Relaxed structures: ZrSe2Br2

In ZrSe2Br2, every Zr atom was replaced by Ti or Hf. Each began in the structure of ZrSe2Br2, and the atoms and the lattice relaxed within its symmetry.

ZrSe2Br2 (C2/m), relaxed in vdW-DF-C09 (SIESTA):
{"group": "C2/m", "cell": {"a": 6.644, "b": 12.357, "c": 6.82, "beta": 112.33}, "sites": [["Br", "8j", 0.2266, 0.2106, 0.7496], ["Se", "4i", 0.1422, 0, 0.3436], ["Se", "4i", 0.1554, 0.5, 0.8799], ["Zr", "4g", 0, 0.1415, 0]]}

TiSe2Br2 (C2/m), relaxed in rVV10 (our DFT code):
{"group": "C2/m", "cell": {"a": 6.698, "b": 12.06, "c": 6.985, "beta": 113.7}, "sites": [["Br", "8j", 0.2297, 0.2118, 0.7607], ["Se", "4i", 0.1385, 0, 0.3309], ["Se", "4i", 0.1695, 0.5, 0.884], ["Ti", "4g", 0, 0.1397, 0]]}

TiSe2Br2 (C2/m), relaxed in r2SCAN+D3(BJ) (our DFT code):
{"group": "C2/m", "cell": {"a": 6.637, "b": 11.905, "c": 6.999, "beta": 113.49}, "sites": [["Br", "8j", 0.2292, 0.2123, 0.7645], ["Se", "4i", 0.1365, 0, 0.3234], ["Se", "4i", 0.1727, 0.5, 0.8856], ["Ti", "4g", 0, 0.1401, 0]]}

TiSe2Br2 (C2/m), relaxed in BEEF-vdW (VASP):
{"group": "C2/m", "cell": {"a": 6.837, "b": 12.03, "c": 7.598, "beta": 114.66}, "sites": [["Br", "8j", 0.2264, 0.2124, 0.7771], ["Se", "4i", 0.1406, 0, 0.3037], ["Se", "4i", 0.1786, 0.5, 0.8946], ["Ti", "4g", 0, 0.1402, 0]]}

TiSe2Br2 (C2/m), relaxed in vdW-DF-C09 (SIESTA):
{"group": "C2/m", "cell": {"a": 6.514, "b": 11.817, "c": 6.791, "beta": 113.93}, "sites": [["Br", "8j", 0.2265, 0.2119, 0.758], ["Se", "4i", 0.1425, 0, 0.3398], ["Se", "4i", 0.1598, 0.5, 0.8823], ["Ti", "4g", 0, 0.1396, 0]]}

HfSe2Br2 (C2/m), relaxed in HSE06+D3 (VASP):
{"group": "C2/m", "cell": {"a": 6.723, "b": 12.334, "c": 7.212, "beta": 111.19}, "sites": [["Br", "8j", 0.2259, 0.2136, 0.7669], ["Hf", "4g", 0, 0.1405, 0], ["Se", "4i", 0.1321, 0, 0.3162], ["Se", "4i", 0.1694, 0.5, 0.8882]]}

HfSe2Br2 (C2/m), relaxed in rVV10 (our DFT code):
{"group": "C2/m", "cell": {"a": 6.774, "b": 12.558, "c": 6.98, "beta": 111.63}, "sites": [["Br", "8j", 0.2294, 0.2122, 0.7551], ["Hf", "4g", 0, 0.1401, 0], ["Se", "4i", 0.1344, 0, 0.3357], ["Se", "4i", 0.1624, 0.5, 0.8809]]}

HfSe2Br2 (C2/m), relaxed in BEEF-vdW (VASP):
{"group": "C2/m", "cell": {"a": 6.89, "b": 12.493, "c": 7.582, "beta": 112.93}, "sites": [["Br", "8j", 0.2217, 0.2132, 0.7725], ["Hf", "4g", 0, 0.1403, 0], ["Se", "4i", 0.1408, 0, 0.3097], ["Se", "4i", 0.1704, 0.5, 0.8917]]}

HfSe2Br2 (C2/m), relaxed in vdW-DF-C09 (SIESTA):
{"group": "C2/m", "cell": {"a": 6.606, "b": 12.261, "c": 6.811, "beta": 112.29}, "sites": [["Br", "8j", 0.2264, 0.2118, 0.7517], ["Hf", "4g", 0, 0.1408, 0], ["Se", "4i", 0.1399, 0, 0.3431], ["Se", "4i", 0.1555, 0.5, 0.8813]]}

TiSe2Br2 (C2/m), held on the lattice of ZrSe2Br2, relaxed in HSE06+D3 (VASP):
{"group": "C2/m", "cell": {"a": 6.785, "b": 12.432, "c": 7.228, "beta": 111.27}, "sites": [["Br", "8j", 0.2346, 0.2171, 0.7775], ["Se", "4i", 0.116, 0, 0.3008], ["Se", "4i", 0.1911, 0.5, 0.8987], ["Ti", "4g", 0, 0.1397, 0]]}

TiSe2Br2 (C2/m), held on the lattice of ZrSe2Br2, relaxed in rVV10 (our DFT code):
{"group": "C2/m", "cell": {"a": 6.813, "b": 12.631, "c": 6.992, "beta": 111.86}, "sites": [["Br", "8j", 0.2363, 0.2156, 0.7653], ["Se", "4i", 0.123, 0, 0.3226], ["Se", "4i", 0.1827, 0.5, 0.8918], ["Ti", "4g", 0, 0.1399, 0]]}

TiSe2Br2 (C2/m), held on the lattice of ZrSe2Br2, relaxed in r2SCAN+D3(BJ) (our DFT code):
{"group": "C2/m", "cell": {"a": 6.77, "b": 12.476, "c": 7.03, "beta": 111.74}, "sites": [["Br", "8j", 0.2362, 0.2163, 0.7699], ["Se", "4i", 0.1209, 0, 0.3144], ["Se", "4i", 0.1865, 0.5, 0.8928], ["Ti", "4g", 0, 0.14, 0]]}

TiSe2Br2 (C2/m), held on the lattice of ZrSe2Br2, relaxed in BEEF-vdW (VASP):
{"group": "C2/m", "cell": {"a": 6.958, "b": 12.587, "c": 7.605, "beta": 113.14}, "sites": [["Br", "8j", 0.2345, 0.2171, 0.7812], ["Se", "4i", 0.1265, 0, 0.2973], ["Se", "4i", 0.1913, 0.5, 0.9001], ["Ti", "4g", 0, 0.1399, 0]]}

TiSe2Br2 (C2/m), held on the lattice of ZrSe2Br2, relaxed in vdW-DF-C09 (SIESTA):
{"group": "C2/m", "cell": {"a": 6.643, "b": 12.356, "c": 6.816, "beta": 112.35}, "sites": [["Br", "8j", 0.2313, 0.2154, 0.7626], ["Se", "4i", 0.1288, 0, 0.3309], ["Se", "4i", 0.1742, 0.5, 0.8916], ["Ti", "4g", 0, 0.1399, 0]]}
